Relaxed structures from a DFT study of F at the coincidence interface of Cu(111) with bcc Ta(110)

They can include metastable forms and reference structures, such as a clean host or a free molecule. Learned potentials proposed many of the starting structures, and made any amorphous part.

A periodic cell (Cu97FTa40), relaxed in r2SCAN with the first 24 atoms held:
138
Lattice="7.5846 4.379 0 -2.5282 8.7579 0 0.9129 1.7468 23.9855" pbc="T T T"
Ta 0.338 3.872 20.048
Ta 3.619 4.77 20.002
Ta 6.896 5.652 20.015
Ta 4.634 7.392 20.05
Ta -0.975 8.268 20.037
Ta 0.043 10.903 19.997
Ta 3.338 11.817 20.033
Ta 1.357 6.507 20.109
Ta 2.33 9.189 20.098
Ta 5.619 10.016 20.083
Cu 1.108 2.26 22.237
Cu 2.27 4.449 22.222
Cu 5.094 4.63 22.236
Cu 1.385 11.192 22.22
Cu 3.554 6.615 22.31
Cu 6.22 6.824 22.319
Cu 0.084 9.008 22.298
Cu 5.026 13.202 22.303
Cu 4.904 8.844 22.408
Cu 3.815 10.988 22.425
Cu 6.289 11.154 22.401
Cu 7.389 9.021 22.455
Cu 1.112 6.769 22.619
Cu 2.482 8.844 22.604
Cu 2.84 2.115 0.332
Cu 0.28 2.069 0.411
Cu 4.092 4.273 0.4
Cu 6.619 4.261 0.391
Cu -0.939 8.696 0.367
Cu 2.837 10.837 0.415
Cu 1.551 4.237 0.502
Cu 5.338 6.443 0.507
Cu 4.105 8.626 0.515
Cu 1.564 8.672 0.505
Cu 5.383 10.863 0.45
Cu -1.001 4.263 0.596
Cu 2.834 6.412 0.559
Cu 0.275 6.482 0.603
Cu 1.615 1.39 2.456
Cu 2.874 3.565 2.495
Cu 5.399 3.566 2.478
Cu 6.661 5.747 2.503
Cu 1.594 10.147 2.507
Cu 4.111 10.129 2.525
Cu 5.398 12.333 2.48
Cu 0.322 3.547 2.556
Cu -0.972 5.746 2.605
Cu 1.57 5.735 2.591
Cu 4.118 5.735 2.561
Cu 2.831 7.931 2.574
Cu 5.352 7.92 2.598
Cu 0.31 7.96 2.566
Cu 0.376 0.668 4.537
Cu 1.634 2.857 4.556
Cu 4.161 2.86 4.559
Cu 0.322 5.028 4.635
Cu 2.872 5.041 4.602
Cu 5.421 5.042 4.565
Cu -0.931 7.226 4.622
Cu 1.586 7.221 4.645
Cu 4.112 7.219 4.643
Cu 6.663 7.223 4.601
Cu 0.357 9.428 4.588
Cu 2.867 9.408 4.614
Cu 4.153 11.604 4.56
Cu 5.37 9.4 4.652
Cu 2.917 2.147 6.619
Cu 0.396 2.15 6.591
Cu 1.63 4.337 6.64
Cu 4.172 4.345 6.616
Cu 6.72 4.326 6.584
Cu 2.912 10.878 6.632
Cu 0.344 6.5 6.715
Cu 2.87 6.516 6.712
Cu 5.417 6.521 6.651
Cu -0.887 8.698 6.652
Cu 1.629 8.693 6.705
Cu 6.666 8.694 6.702
Cu 5.414 10.872 6.69
Cu 4.131 8.677 6.752
Cu 5.479 3.602 8.597
Cu 6.755 5.814 8.593
Cu 1.647 1.441 8.655
Cu 0.416 3.62 8.691
Cu 2.91 3.654 8.65
Cu 4.18 5.841 8.72
Cu 1.661 10.193 8.71
Cu 5.439 12.339 8.709
Cu -0.879 5.795 8.81
Cu 1.654 5.795 8.789
Cu 0.391 7.981 8.765
Cu 5.449 7.997 8.815
Cu 4.167 10.136 8.794
Cu 2.899 7.987 8.918
Cu 4.201 3.093 10.599
Cu 5.572 5.091 10.573
Cu 6.865 7.178 10.732
Cu 0.283 9.521 10.68
Cu 1.78 2.918 10.795
Cu 0.437 4.952 10.849
Cu 4.098 11.6 10.774
Cu 5.434 13.787 10.756
Cu 3.058 5.206 10.903
Cu 1.529 7.142 10.923
Cu -0.907 7.341 10.891
Cu 4.359 7.331 11.003
Cu 5.542 9.527 10.964
F 2.28 9.637 11.906
Ta 0.945 1.713 13.1
Ta 1.91 4.334 13.137
Ta 5.175 5.174 13.075
Ta 6.182 7.819 13.137
Ta 5.004 12.19 13.134
Ta -0.361 6.037 13.168
Ta 2.949 6.898 13.205
Ta 0.63 8.617 13.171
Ta 3.981 9.566 13.156
Ta 1.604 11.351 13.151
Ta 0.293 3.88 15.436
Ta 3.589 4.746 15.412
Ta 6.866 5.636 15.386
Ta -0.976 8.248 15.438
Ta 0.038 10.878 15.42
Ta 3.334 11.762 15.412
Ta 1.3 6.507 15.472
Ta 4.593 7.383 15.464
Ta 2.331 9.13 15.473
Ta 5.598 10.002 15.474
Ta 0.945 1.7 17.718
Ta 1.952 4.332 17.74
Ta 5.24 5.203 17.723
Ta 1.692 11.335 17.729
Ta 4.987 12.211 17.742
Ta -0.323 6.067 17.798
Ta 2.961 6.96 17.781
Ta 6.245 7.825 17.758
Ta 0.687 8.698 17.774
Ta 3.971 9.591 17.793

A periodic cell (Cu97FTa40), relaxed in r2SCAN with the first 24 atoms held:
138
Lattice="7.5846 4.379 0 -2.5282 8.7579 0 0.9129 1.7468 23.9855" pbc="T T T"
Ta 0.338 3.872 20.048
Ta 3.619 4.77 20.002
Ta 6.896 5.652 20.015
Ta 4.634 7.392 20.05
Ta -0.975 8.268 20.037
Ta 0.043 10.903 19.997
Ta 3.338 11.817 20.033
Ta 1.357 6.507 20.109
Ta 2.33 9.189 20.098
Ta 5.619 10.016 20.083
Cu 1.108 2.26 22.237
Cu 2.27 4.449 22.222
Cu 5.094 4.63 22.236
Cu 1.385 11.192 22.22
Cu 3.554 6.615 22.31
Cu 6.22 6.824 22.319
Cu 0.084 9.008 22.298
Cu 5.026 13.202 22.303
Cu 4.904 8.844 22.408
Cu 3.815 10.988 22.425
Cu 6.289 11.154 22.401
Cu 7.389 9.021 22.455
Cu 1.112 6.769 22.619
Cu 2.482 8.844 22.604
Cu 2.812 2.103 0.338
Cu 0.254 2.059 0.418
Cu 4.067 4.262 0.405
Cu 6.593 4.253 0.396
Cu -0.969 8.687 0.376
Cu 2.81 10.83 0.416
Cu 1.527 4.225 0.504
Cu 5.316 6.435 0.51
Cu 4.081 8.617 0.518
Cu 1.537 8.663 0.504
Cu 5.354 10.855 0.456
Cu -1.026 4.256 0.593
Cu 2.811 6.399 0.558
Cu 0.249 6.477 0.598
Cu 1.561 1.368 2.474
Cu 2.823 3.541 2.502
Cu 5.349 3.549 2.489
Cu 6.614 5.728 2.519
Cu 1.544 10.126 2.507
Cu 4.061 10.113 2.527
Cu 5.346 12.317 2.495
Cu 0.274 3.528 2.562
Cu -1.019 5.733 2.599
Cu 1.523 5.716 2.584
Cu 4.075 5.715 2.563
Cu 0.26 7.942 2.567
Cu 2.788 7.91 2.569
Cu 5.311 7.904 2.601
Cu 0.302 0.637 4.575
Cu 1.561 2.824 4.57
Cu 4.084 2.824 4.566
Cu 0.252 5.008 4.628
Cu 2.8 5.007 4.597
Cu 5.348 5.017 4.584
Cu -1.003 7.199 4.631
Cu 1.519 7.193 4.634
Cu 4.046 7.192 4.637
Cu 6.593 7.197 4.617
Cu 0.285 9.395 4.597
Cu 2.797 9.376 4.611
Cu 5.303 9.384 4.649
Cu 4.077 11.574 4.568
Cu 0.297 2.122 6.61
Cu 2.815 2.1 6.641
Cu 1.534 4.301 6.637
Cu 4.08 4.303 6.618
Cu 6.61 4.27 6.596
Cu 2.814 10.828 6.636
Cu 0.26 6.474 6.71
Cu 2.781 6.478 6.688
Cu 5.331 6.49 6.667
Cu 4.051 8.648 6.742
Cu -0.978 8.657 6.679
Cu 1.541 8.651 6.701
Cu 6.575 8.671 6.697
Cu 5.314 10.85 6.715
F 6.946 5.585 8.625
Cu 2.789 12.26 8.599
Cu 1.572 1.419 8.708
Cu 0.313 3.639 8.691
Cu 2.797 3.63 8.656
Cu 4.042 5.807 8.677
Cu 1.536 10.111 8.728
Cu -0.981 5.764 8.806
Cu 1.54 5.788 8.792
Cu 0.267 7.957 8.791
Cu 5.352 7.975 8.793
Cu 4.037 10.102 8.845
Cu 5.32 12.248 8.784
Cu 2.805 7.933 8.87
Cu 5.487 5.082 10.455
Cu 4.066 2.988 10.623
Cu 6.763 7.15 10.722
Cu 1.639 2.925 10.781
Cu 0.209 9.552 10.796
Cu 0.351 4.957 10.86
Cu 3.014 5.182 10.869
Cu -0.987 7.319 10.899
Cu 3.919 11.54 10.909
Cu 5.321 13.732 10.884
Cu 1.471 7.151 10.952
Cu 4.295 7.332 10.962
Cu 2.636 9.347 10.985
Cu 5.454 9.516 10.961
Ta 5.21 5.186 13.002
Ta 0.975 1.716 13.117
Ta 1.962 4.332 13.13
Ta 6.238 7.836 13.124
Ta 1.717 11.263 13.107
Ta -0.318 6.066 13.176
Ta 2.955 6.947 13.187
Ta 0.705 8.654 13.169
Ta 4.012 9.566 13.195
Ta 5.031 12.2 13.162
Ta 0.321 3.885 15.422
Ta 3.62 4.749 15.392
Ta 6.882 5.641 15.373
Ta 4.617 7.378 15.448
Ta -0.949 8.26 15.448
Ta 0.071 10.883 15.407
Ta 3.358 11.768 15.417
Ta 1.336 6.506 15.473
Ta 2.351 9.137 15.472
Ta 5.627 10.009 15.473
Ta 0.954 1.702 17.716
Ta 1.966 4.333 17.73
Ta 5.246 5.207 17.708
Ta 1.704 11.336 17.721
Ta 4.998 12.215 17.747
Ta -0.309 6.069 17.796
Ta 2.972 6.964 17.779
Ta 6.26 7.825 17.754
Ta 0.699 8.702 17.776
Ta 3.985 9.592 17.797

A periodic cell (Cu98FTa40), relaxed in r2SCAN with the first 24 atoms held:
139
Lattice="7.5846 4.379 0 -2.5282 8.7579 0 0.9129 1.7468 23.9855" pbc="T T T"
Ta 0.338 3.872 20.048
Ta 3.619 4.77 20.002
Ta 6.896 5.652 20.015
Ta 4.634 7.392 20.05
Ta -0.975 8.268 20.037
Ta 0.043 10.903 19.997
Ta 3.338 11.817 20.033
Ta 1.357 6.507 20.109
Ta 2.33 9.189 20.098
Ta 5.619 10.016 20.083
Cu 1.108 2.26 22.237
Cu 2.27 4.449 22.222
Cu 5.094 4.63 22.236
Cu 1.385 11.192 22.22
Cu 3.554 6.615 22.31
Cu 6.22 6.824 22.319
Cu 0.084 9.008 22.298
Cu 5.026 13.202 22.303
Cu 4.904 8.844 22.408
Cu 3.815 10.988 22.425
Cu 6.289 11.154 22.401
Cu 7.389 9.021 22.455
Cu 1.112 6.769 22.619
Cu 2.482 8.844 22.604
Cu 2.792 2.08 0.331
Cu 0.234 2.035 0.405
Cu 4.05 4.24 0.394
Cu 6.572 4.23 0.385
Cu -0.989 8.664 0.37
Cu 2.789 10.807 0.408
Cu 1.508 4.198 0.49
Cu 2.792 6.373 0.543
Cu 5.296 6.414 0.497
Cu 1.516 8.644 0.494
Cu 4.061 8.595 0.507
Cu 5.332 10.834 0.451
Cu -1.044 4.236 0.58
Cu 0.229 6.457 0.585
Cu 1.523 1.329 2.456
Cu 0.24 3.487 2.537
Cu 2.788 3.501 2.482
Cu 5.312 3.507 2.472
Cu 4.036 5.676 2.54
Cu 6.576 5.689 2.494
Cu 0.219 7.903 2.546
Cu 2.748 7.873 2.544
Cu 1.503 10.088 2.494
Cu 4.022 10.074 2.514
Cu 5.304 12.279 2.479
Cu -1.057 5.695 2.581
Cu 1.487 5.673 2.558
Cu 5.273 7.868 2.575
Cu 0.241 0.584 4.544
Cu 1.508 2.768 4.544
Cu 4.031 2.768 4.543
Cu 5.296 4.959 4.548
Cu 0.2 4.948 4.596
Cu 2.749 4.952 4.568
Cu -1.071 7.15 4.603
Cu 1.459 7.132 4.59
Cu 3.991 7.141 4.602
Cu 6.543 7.146 4.576
Cu 0.221 9.338 4.573
Cu 2.738 9.32 4.584
Cu 5.245 9.329 4.627
Cu 4.018 11.521 4.556
Cu 0.232 2.047 6.584
Cu 2.746 2.027 6.608
Cu 1.466 4.225 6.603
Cu 4.011 4.223 6.58
Cu 6.541 4.211 6.589
Cu 0.16 6.407 6.645
Cu 2.708 6.407 6.638
Cu 5.267 6.425 6.603
Cu 1.454 8.554 6.646
Cu 2.738 10.757 6.612
Cu -1.07 8.596 6.66
Cu 3.965 8.578 6.715
Cu 6.507 8.603 6.657
Cu 5.227 10.773 6.697
Cu 2.717 3.527 8.62
Cu 4.005 5.715 8.603
Cu 6.566 5.688 8.569
Cu 1.452 9.955 8.623
Cu 2.727 12.193 8.597
Cu 1.443 1.314 8.678
Cu 0.201 3.505 8.669
Cu 1.388 5.698 8.651
Cu 5.271 7.877 8.742
Cu 5.205 12.226 8.748
Cu -1.089 5.682 8.762
Cu 0.162 7.851 8.752
Cu 3.948 10.008 8.828
Cu 2.709 7.813 8.851
Cu 5.313 4.945 10.463
Cu 1.412 11.353 10.491
Cu 2.685 5.162 10.556
Cu 1.493 2.807 10.733
Cu 6.609 7.03 10.713
Cu -1.136 7.183 10.844
Cu 0.047 9.365 10.765
Cu 5.167 13.648 10.83
Cu 0.217 4.858 10.852
Cu 4.174 7.195 10.918
Cu 5.341 9.377 10.885
Cu 3.845 11.438 10.926
Cu 1.335 7.093 10.955
Cu 2.583 9.221 10.998
F 3.837 4.141 12.14
Ta 0.957 1.71 13.11
Ta 5.427 5.319 13.14
Ta 6.317 7.93 13.119
Ta 1.884 4.344 13.152
Ta -0.293 6.128 13.159
Ta 2.943 6.969 13.192
Ta 0.734 8.684 13.157
Ta 4.037 9.54 13.189
Ta 1.851 11.171 13.213
Ta 5.037 12.194 13.169
Ta 3.629 4.785 15.447
Ta 6.934 5.674 15.429
Ta 4.648 7.394 15.445
Ta 0.091 10.905 15.407
Ta 0.338 3.923 15.456
Ta 1.353 6.522 15.481
Ta -0.923 8.277 15.454
Ta 2.371 9.152 15.479
Ta 5.641 10.03 15.489
Ta 3.383 11.789 15.456
Ta 0.968 1.709 17.725
Ta 1.976 4.344 17.744
Ta 5.253 5.221 17.73
Ta 1.715 11.339 17.74
Ta -0.296 6.082 17.802
Ta 2.976 6.981 17.782
Ta 6.27 7.844 17.763
Ta 0.707 8.709 17.784
Ta 3.995 9.6 17.803
Ta 5.01 12.218 17.762

A periodic cell (Cu98FTa40), relaxed in r2SCAN with the first 24 atoms held:
139
Lattice="7.5846 4.379 0 -2.5282 8.7579 0 0.9129 1.7468 23.9855" pbc="T T T"
Ta 0.338 3.872 20.048
Ta 3.619 4.77 20.002
Ta 6.896 5.652 20.015
Ta 4.634 7.392 20.05
Ta -0.975 8.268 20.037
Ta 0.043 10.903 19.997
Ta 3.338 11.817 20.033
Ta 1.357 6.507 20.109
Ta 2.33 9.189 20.098
Ta 5.619 10.016 20.083
Cu 1.108 2.26 22.237
Cu 2.27 4.449 22.222
Cu 5.094 4.63 22.236
Cu 1.385 11.192 22.22
Cu 3.554 6.615 22.31
Cu 6.22 6.824 22.319
Cu 0.084 9.008 22.298
Cu 5.026 13.202 22.303
Cu 4.904 8.844 22.408
Cu 3.815 10.988 22.425
Cu 6.289 11.154 22.401
Cu 7.389 9.021 22.455
Cu 1.112 6.769 22.619
Cu 2.482 8.844 22.604
Cu 2.845 2.102 0.324
Cu 0.285 2.054 0.405
Cu 6.626 4.247 0.382
Cu 4.1 4.257 0.393
Cu -0.931 8.683 0.36
Cu 2.844 10.823 0.405
Cu 5.391 10.85 0.441
Cu 1.556 4.22 0.492
Cu 2.839 6.391 0.545
Cu 5.345 6.428 0.499
Cu 4.114 8.609 0.503
Cu 1.57 8.658 0.497
Cu -0.994 4.248 0.589
Cu 0.283 6.469 0.598
Cu 1.626 1.364 2.443
Cu 0.333 3.52 2.546
Cu 2.883 3.535 2.479
Cu 5.412 3.539 2.461
Cu 4.128 5.703 2.542
Cu 6.672 5.72 2.49
Cu 2.845 7.9 2.549
Cu 1.606 10.121 2.485
Cu 4.125 10.102 2.502
Cu 5.412 12.309 2.463
Cu -0.958 5.721 2.591
Cu 1.581 5.703 2.576
Cu 0.323 7.934 2.553
Cu 5.366 7.891 2.583
Cu 0.394 0.633 4.517
Cu 1.649 2.818 4.541
Cu 4.178 2.82 4.529
Cu 5.436 5.001 4.543
Cu 4.174 11.567 4.528
Cu 0.336 4.991 4.625
Cu 2.885 4.993 4.581
Cu -0.913 7.192 4.605
Cu 1.602 7.176 4.614
Cu 4.128 7.17 4.611
Cu 6.678 7.186 4.588
Cu 0.376 9.394 4.562
Cu 2.886 9.367 4.572
Cu 5.391 9.363 4.624
Cu 0.419 2.106 6.577
Cu 2.942 2.103 6.595
Cu 1.642 4.285 6.629
Cu 4.194 4.283 6.586
Cu 6.744 4.278 6.55
Cu 5.44 6.464 6.627
Cu 1.653 8.629 6.648
Cu -0.855 8.668 6.623
Cu 2.936 10.832 6.581
Cu 2.883 6.449 6.67
Cu 0.36 6.457 6.698
Cu 4.156 8.608 6.684
Cu 6.682 8.646 6.693
Cu 5.434 10.824 6.659
Cu 2.93 3.61 8.629
Cu 6.802 5.761 8.566
Cu 1.692 10.084 8.617
Cu 2.985 12.316 8.569
Cu 5.493 12.316 8.64
Cu 0.431 3.567 8.695
Cu 4.178 5.767 8.66
Cu 0.408 7.934 8.749
Cu 4.18 10.023 8.686
Cu -0.831 10.165 8.655
Cu -0.868 5.745 8.795
Cu 1.658 5.735 8.775
Cu 2.924 7.88 8.825
Cu 5.483 7.911 8.794
Cu 5.558 5.144 10.479
Cu 1.688 11.586 10.472
Cu 4.277 11.433 10.558
Cu 0.375 9.506 10.727
Cu 5.493 13.744 10.714
Cu 1.813 2.906 10.81
Cu 0.445 4.941 10.848
Cu 6.904 7.134 10.764
Cu 3.101 5.107 10.894
Cu 1.572 7.131 10.904
Cu -0.871 7.298 10.869
Cu 2.791 9.326 10.908
Cu 4.354 7.29 10.989
Cu 5.548 9.436 10.951
F 3.121 12.385 12.184
Ta 0.94 1.724 13.097
Ta 6.215 7.877 13.147
Ta 0.635 8.62 13.134
Ta 1.496 11.23 13.144
Ta 1.908 4.373 13.152
Ta 5.112 5.387 13.204
Ta -0.343 6.053 13.163
Ta 2.921 7.016 13.187
Ta 4.001 9.59 13.198
Ta 5.084 12.227 13.163
Ta 0.29 3.903 15.449
Ta 3.576 4.762 15.44
Ta 6.865 5.651 15.405
Ta 0.017 10.882 15.431
Ta 1.316 6.524 15.492
Ta 4.583 7.402 15.466
Ta -0.966 8.255 15.467
Ta 2.304 9.162 15.456
Ta 5.598 10.034 15.482
Ta 3.327 11.771 15.464
Ta 0.938 1.709 17.724
Ta 1.953 4.345 17.747
Ta 5.23 5.214 17.736
Ta 1.69 11.335 17.735
Ta -0.327 6.075 17.803
Ta 2.954 6.974 17.793
Ta 6.247 7.835 17.77
Ta 0.685 8.703 17.775
Ta 3.97 9.592 17.793
Ta 4.984 12.219 17.758

A periodic cell (Cu98FTa40), relaxed in r2SCAN with the first 24 atoms held:
139
Lattice="7.5846 4.379 0 -2.5282 8.7579 0 0.9129 1.7468 23.9855" pbc="T T T"
Ta 0.338 3.872 20.048
Ta 3.619 4.77 20.002
Ta 6.896 5.652 20.015
Ta 4.634 7.392 20.05
Ta -0.975 8.268 20.037
Ta 0.043 10.903 19.997
Ta 3.338 11.817 20.033
Ta 1.357 6.507 20.109
Ta 2.33 9.189 20.098
Ta 5.619 10.016 20.083
Cu 1.108 2.26 22.237
Cu 2.27 4.449 22.222
Cu 5.094 4.63 22.236
Cu 1.385 11.192 22.22
Cu 3.554 6.615 22.31
Cu 6.22 6.824 22.319
Cu 0.084 9.008 22.298
Cu 5.026 13.202 22.303
Cu 4.904 8.844 22.408
Cu 3.815 10.988 22.425
Cu 6.289 11.154 22.401
Cu 7.389 9.021 22.455
Cu 1.112 6.769 22.619
Cu 2.482 8.844 22.604
Cu 2.812 2.058 0.33
Cu 0.252 2.008 0.401
Cu 4.067 4.216 0.396
Cu 6.592 4.206 0.384
Cu -0.967 8.639 0.369
Cu 2.81 10.784 0.407
Cu 5.356 10.809 0.447
Cu 1.524 4.172 0.485
Cu 2.809 6.346 0.541
Cu 5.314 6.387 0.498
Cu 1.538 8.621 0.498
Cu 4.08 8.568 0.505
Cu -1.026 4.209 0.58
Cu 0.252 6.43 0.592
Cu 1.562 1.285 2.447
Cu 0.271 3.437 2.531
Cu 2.821 3.458 2.482
Cu 5.35 3.465 2.468
Cu 4.069 5.629 2.546
Cu 6.61 5.64 2.493
Cu 2.785 7.824 2.547
Cu 0.263 7.856 2.549
Cu 1.544 10.046 2.491
Cu 4.061 10.029 2.506
Cu 5.347 12.231 2.473
Cu -1.019 5.644 2.581
Cu 1.524 5.623 2.564
Cu 5.306 7.816 2.58
Cu 0.301 0.519 4.527
Cu 1.554 2.703 4.54
Cu 4.086 2.712 4.534
Cu 4.08 11.461 4.545
Cu 0.251 4.868 4.594
Cu 2.798 4.885 4.585
Cu 5.346 4.894 4.554
Cu -1.004 7.074 4.597
Cu 1.52 7.058 4.602
Cu 4.039 7.069 4.624
Cu 6.588 7.07 4.58
Cu 0.282 9.276 4.557
Cu 2.796 9.258 4.572
Cu 5.296 9.26 4.62
Cu 0.287 1.952 6.586
Cu 1.527 4.133 6.622
Cu 4.081 4.148 6.592
Cu 0.254 6.276 6.648
Cu 5.323 6.329 6.636
Cu -0.984 8.504 6.619
Cu 1.536 8.481 6.625
Cu 6.558 8.505 6.647
Cu 0.291 10.706 6.58
Cu 2.816 10.684 6.589
Cu 4.1 12.901 6.573
Cu 2.774 6.308 6.7
Cu 4.032 8.493 6.713
Cu 5.313 10.689 6.682
Cu 0.238 3.399 8.645
Cu 2.815 3.42 8.6
Cu 6.62 5.579 8.628
Cu 0.273 7.662 8.631
Cu 1.551 9.9 8.611
Cu -0.997 9.972 8.622
Cu 2.857 12.128 8.552
Cu 4.091 5.59 8.704
Cu 5.318 12.132 8.712
Cu 1.539 5.531 8.811
Cu -1.001 5.552 8.758
Cu 2.782 7.714 8.844
Cu 5.333 7.764 8.757
Cu 4.036 9.918 8.787
Cu 0.23 9.05 10.493
Cu 1.587 11.421 10.466
Cu 1.54 2.768 10.581
Cu 5.424 4.721 10.613
Cu 6.677 6.9 10.782
Cu -1.083 7.037 10.816
Cu 5.345 13.574 10.767
Cu 0.251 4.743 10.905
Cu 2.994 4.885 10.874
Cu 4.236 7.056 10.9
Cu 2.687 9.109 10.948
Cu 5.363 9.243 10.869
Cu 3.967 11.307 10.889
Cu 1.444 6.905 10.976
F 0.234 10.451 12.193
Ta 5.285 5.365 13.082
Ta 6.23 7.965 13.141
Ta 5.006 12.28 13.136
Ta 0.796 1.786 13.163
Ta 1.888 4.408 13.172
Ta -0.3 6.146 13.159
Ta 2.954 6.976 13.178
Ta 0.782 8.657 13.21
Ta 3.994 9.627 13.185
Ta 1.917 11.489 13.152
Ta 3.616 4.807 15.405
Ta 6.879 5.719 15.446
Ta -0.938 8.329 15.434
Ta 0.316 3.946 15.458
Ta 1.334 6.574 15.473
Ta 4.595 7.447 15.471
Ta 2.347 9.204 15.478
Ta 5.632 10.078 15.473
Ta 0.07 10.96 15.458
Ta 3.382 11.84 15.452
Ta 0.955 1.732 17.736
Ta 1.964 4.369 17.744
Ta 5.244 5.243 17.726
Ta 1.704 11.367 17.738
Ta -0.31 6.099 17.8
Ta 2.968 6.995 17.788
Ta 6.258 7.863 17.77
Ta 0.702 8.729 17.781
Ta 3.98 9.616 17.797
Ta 5.004 12.239 17.751
